Relaxed structures from a DFT study of BH adsorbed on Mo(110) precovered with 23.2 B per nm²

They can include metastable forms and reference structures, such as a clean host or a free molecule. Learned potentials proposed many of the starting structures, and made any amorphous part.

A slab (B27HMo64), relaxed in rev-vdW-DF2 with the first 32 atoms held:
92
Lattice="10.9074 0 0 -3.6358 10.2836 0 0 0 22.5" pbc="T T F"
Mo 0 0 6
Mo 2.727 0 6
Mo 5.454 0 6
Mo 8.181 0 6
Mo -0.909 2.571 6
Mo 1.818 2.571 6
Mo 4.545 2.571 6
Mo 7.272 2.571 6
Mo -1.818 5.142 6
Mo 0.909 5.142 6
Mo 3.636 5.142 6
Mo 6.363 5.142 6
Mo -2.727 7.713 6
Mo 0 7.713 6
Mo 2.727 7.713 6
Mo 5.454 7.713 6
Mo 0.909 1.285 8.226
Mo 3.636 1.285 8.226
Mo 6.363 1.285 8.226
Mo 9.089 1.285 8.226
Mo 0 3.856 8.226
Mo 2.727 3.856 8.226
Mo 5.454 3.856 8.226
Mo 8.181 3.856 8.226
Mo -0.909 6.427 8.226
Mo 1.818 6.427 8.226
Mo 4.545 6.427 8.226
Mo 7.272 6.427 8.226
Mo -1.818 8.998 8.226
Mo 0.909 8.998 8.226
Mo 3.636 8.998 8.226
Mo 6.363 8.998 8.226
Mo 4.552 2.588 10.318
Mo 6.349 5.13 10.318
Mo -2.713 7.725 10.318
Mo -0.916 10.267 10.318
Mo 10.885 0.016 10.529
Mo 1.758 2.605 10.474
Mo 7.294 2.555 10.529
Mo -1.766 5.096 10.474
Mo 0.89 5.115 10.525
Mo 3.587 5.176 10.478
Mo 0.048 7.678 10.478
Mo 2.746 7.74 10.525
Mo 5.402 7.758 10.474
Mo 1.878 10.25 10.474
Mo 8.188 0.011 10.608
Mo 9.991 2.56 10.608
Mo 3.635 1.285 12.292
Mo 7.271 6.427 12.292
Mo 5.346 3.932 12.481
Mo -1.711 8.923 12.481
Mo 1.817 6.428 12.655
Mo 1.009 1.206 12.824
Mo 6.262 1.365 12.825
Mo 2.808 3.72 12.838
Mo 8.072 3.924 12.824
Mo 4.7 6.396 12.838
Mo -1.065 6.458 12.838
Mo 6.471 8.931 12.825
Mo 0.827 9.135 12.838
Mo -0.008 3.846 12.912
Mo 3.643 9.009 12.912
Mo 9.089 1.285 12.978
B 2.699 0.114 14.072
B 4.572 2.458 14.071
B 6.479 5.154 14.072
B 8.064 7.701 14.072
B 6.304 3.255 14.338
B 3.104 5.518 14.289
B 0.532 7.336 14.291
B -2.669 9.6 14.338
B 4.374 0.703 14.412
B 2.897 1.868 14.412
B 8.067 5.925 14.412
B 6.476 6.929 14.412
B 10.512 0.28 14.545
B 7.667 2.292 14.545
B 1.426 2.831 14.543
B 1.63 4.68 14.512
B -1.443 4.859 14.543
B 0.235 5.668 14.512
B 3.402 7.187 14.512
B 5.078 7.996 14.543
B 2.006 8.174 14.513
B 2.21 10.024 14.544
B 7.462 0.466 14.596
B -0.191 2.105 14.596
B 9.319 3.093 14.596
B 5.223 9.762 14.596
B 1.819 6.426 15.353
H 1.821 6.425 16.55

A slab (B27HMo64), relaxed in rev-vdW-DF2 with the first 32 atoms held:
92
Lattice="10.9074 0 0 -3.6358 10.2836 0 0 0 22.5" pbc="T T F"
Mo 0 0 6
Mo 2.727 0 6
Mo 5.454 0 6
Mo 8.181 0 6
Mo -0.909 2.571 6
Mo 1.818 2.571 6
Mo 4.545 2.571 6
Mo 7.272 2.571 6
Mo -1.818 5.142 6
Mo 0.909 5.142 6
Mo 3.636 5.142 6
Mo 6.363 5.142 6
Mo -2.727 7.713 6
Mo 0 7.713 6
Mo 2.727 7.713 6
Mo 5.454 7.713 6
Mo 0.909 1.285 8.226
Mo 3.636 1.285 8.226
Mo 6.363 1.285 8.226
Mo 9.089 1.285 8.226
Mo 0 3.856 8.226
Mo 2.727 3.856 8.226
Mo 5.454 3.856 8.226
Mo 8.181 3.856 8.226
Mo -0.909 6.427 8.226
Mo 1.818 6.427 8.226
Mo 4.545 6.427 8.226
Mo 7.272 6.427 8.226
Mo -1.818 8.998 8.226
Mo 0.909 8.998 8.226
Mo 3.636 8.998 8.226
Mo 6.363 8.998 8.226
Mo 4.553 2.587 10.309
Mo 6.35 5.132 10.307
Mo -2.711 7.733 10.324
Mo -0.919 10.265 10.334
Mo 10.894 0.011 10.536
Mo 1.754 2.597 10.467
Mo 7.296 2.552 10.514
Mo -1.772 5.094 10.464
Mo 0.887 5.122 10.538
Mo 3.58 5.184 10.469
Mo 0.049 7.678 10.481
Mo 5.396 7.762 10.477
Mo 1.881 10.25 10.472
Mo 8.193 0.008 10.604
Mo 9.992 2.558 10.601
Mo 2.738 7.733 10.56
Mo 3.643 1.305 12.292
Mo 7.249 6.431 12.284
Mo 5.366 3.945 12.44
Mo -1.677 8.916 12.525
Mo 6.285 1.372 12.789
Mo 2.802 3.764 12.765
Mo 8.063 3.927 12.822
Mo -1.066 6.429 12.779
Mo 1.829 6.398 12.77
Mo 4.691 6.398 12.848
Mo 6.498 8.953 12.813
Mo 0.853 9.149 12.833
Mo 1.035 1.212 12.854
Mo -0.031 3.853 12.903
Mo 3.638 8.991 12.933
Mo 9.092 1.287 12.963
B 2.711 0.152 14.102
B 4.608 2.483 14.051
B 6.463 5.146 14.066
B 8.054 7.69 14.066
B 6.289 3.258 14.323
B 0.465 7.375 14.273
B 4.39 0.726 14.405
B 2.915 1.948 14.392
B 3.096 5.4 14.357
B 8.042 5.917 14.404
B 6.469 6.923 14.412
B -2.661 9.616 14.352
B 10.507 0.282 14.546
B 7.66 2.287 14.532
B 1.488 4.68 14.546
B -1.46 4.87 14.523
B 0.147 5.708 14.533
B 3.352 7.151 14.526
B 5.072 7.989 14.518
B 1.995 8.158 14.534
B 2.217 10.03 14.523
B 7.47 0.475 14.576
B -0.223 2.096 14.587
B 1.373 2.896 14.576
B 9.302 3.081 14.581
B 5.225 9.761 14.578
B 2.742 3.789 15.264
H 3.338 3.686 16.292

A slab (B27HMo64), relaxed in rev-vdW-DF2 with the first 32 atoms held:
92
Lattice="10.9074 0 0 -3.6358 10.2836 0 0 0 22.5" pbc="T T F"
Mo 0 0 6
Mo 2.727 0 6
Mo 5.454 0 6
Mo 8.181 0 6
Mo -0.909 2.571 6
Mo 1.818 2.571 6
Mo 4.545 2.571 6
Mo 7.272 2.571 6
Mo -1.818 5.142 6
Mo 0.909 5.142 6
Mo 3.636 5.142 6
Mo 6.363 5.142 6
Mo -2.727 7.713 6
Mo 0 7.713 6
Mo 2.727 7.713 6
Mo 5.454 7.713 6
Mo 0.909 1.285 8.226
Mo 3.636 1.285 8.226
Mo 6.363 1.285 8.226
Mo 9.089 1.285 8.226
Mo 0 3.856 8.226
Mo 2.727 3.856 8.226
Mo 5.454 3.856 8.226
Mo 8.181 3.856 8.226
Mo -0.909 6.427 8.226
Mo 1.818 6.427 8.226
Mo 4.545 6.427 8.226
Mo 7.272 6.427 8.226
Mo -1.818 8.998 8.226
Mo 0.909 8.998 8.226
Mo 3.636 8.998 8.226
Mo 6.363 8.998 8.226
Mo 4.543 2.572 10.276
Mo 6.361 5.144 10.276
Mo -2.715 7.732 10.319
Mo -0.923 10.266 10.319
Mo 10.881 0.019 10.54
Mo 7.333 2.527 10.495
Mo 1.755 2.612 10.48
Mo -1.76 5.093 10.487
Mo 3.571 5.188 10.473
Mo 0.057 7.673 10.506
Mo 5.395 7.758 10.48
Mo 1.883 10.245 10.487
Mo 8.188 0.002 10.611
Mo 9.999 2.563 10.611
Mo 0.898 5.133 10.576
Mo 2.731 7.726 10.576
Mo 5.445 3.862 12.248
Mo 3.631 1.308 12.267
Mo 7.249 6.424 12.268
Mo -1.707 8.92 12.498
Mo 1.008 1.218 12.839
Mo 1.881 6.383 12.822
Mo -1.048 6.456 12.844
Mo 6.46 8.927 12.839
Mo 0.835 9.12 12.844
Mo 6.244 1.387 12.855
Mo 2.846 3.771 12.873
Mo -0.012 3.856 12.931
Mo 8.045 3.934 12.855
Mo 4.665 6.344 12.873
Mo 3.632 9.01 12.931
Mo 9.063 1.304 12.969
B 2.708 0.126 14.05
B 4.543 2.576 14.085
B 6.357 5.142 14.085
B 8.055 7.688 14.05
B 0.51 7.352 14.301
B -2.686 9.612 14.327
B 4.369 0.738 14.393
B 2.867 1.863 14.385
B 6.228 3.309 14.374
B 4.713 4.38 14.405
B 8.032 5.918 14.393
B 6.471 6.96 14.385
B 10.495 0.292 14.541
B 1.416 2.861 14.545
B -1.459 4.864 14.534
B 5.046 7.995 14.545
B 2.199 10.038 14.534
B 7.46 0.497 14.608
B -0.216 2.107 14.595
B 7.639 2.311 14.565
B 9.29 3.084 14.608
B 1.586 4.664 14.592
B 3.231 5.428 14.59
B 0.214 5.66 14.55
B 3.403 7.234 14.592
B 2.006 8.196 14.55
B 5.213 9.785 14.595
H 4.002 4.883 15.525
